Relaxed surfaces of CrB4 (Pnnm)

Miller indices refer to the conventional cell with roughly a = 4.7 Å, b = 5.4 Å, c = 2.8 Å. A slab's termination, or an adsorbate's site, needn't be the most stable one. Unless it was free, the lattice is the bulk crystal's, which may come from another functional.

A (101) slab (40 B and 10 Cr atoms), relaxed in r2SCAN:
50
Lattice="5.4446 0 0 0 5.4991 0 0 0 25.1207" pbc="T T F"
B 1.774 2.452 7.242
B 0.948 5.201 7.242
B 3.376 2.194 7.438
B 4.791 4.943 7.438
Cr 0.007 1.477 7.773
Cr 2.715 4.227 7.773
B 2.012 0.833 7.977
B 0.71 3.582 7.977
B 3.693 0.578 8.136
B 4.474 3.328 8.136
B 0.983 1.131 9.569
B 1.739 3.88 9.569
B 4.725 0.872 9.734
B 3.442 3.622 9.734
Cr 2.721 0.206 10.147
Cr 0.002 2.955 10.147
B 1.999 2.293 10.518
B 0.723 5.043 10.518
B 3.698 2.05 10.66
B 4.469 4.799 10.66
B 0.977 2.576 12.008
B 1.745 5.326 12.008
B 4.718 2.337 12.157
B 3.448 5.086 12.157
Cr 2.722 1.67 12.56
Cr 0 4.42 12.56
B 0.726 1.003 12.964
B 1.996 3.753 12.964
B 4.468 0.764 13.113
B 3.699 3.513 13.113
B 1.746 1.29 14.461
B 0.976 4.04 14.461
B 3.445 1.047 14.602
B 4.722 3.796 14.602
Cr 5.443 0.385 14.973
Cr 2.724 3.134 14.973
B 0.72 2.468 15.387
B 2.002 5.217 15.387
B 4.461 2.209 15.552
B 3.706 4.959 15.552
B 0.971 0.012 16.985
B 1.751 2.762 16.985
B 3.432 2.507 17.144
B 4.734 5.257 17.144
Cr 5.437 1.863 17.348
Cr 2.73 4.612 17.348
B 2.068 1.146 17.683
B 0.654 3.896 17.683
B 3.67 0.888 17.879
B 4.497 3.638 17.879
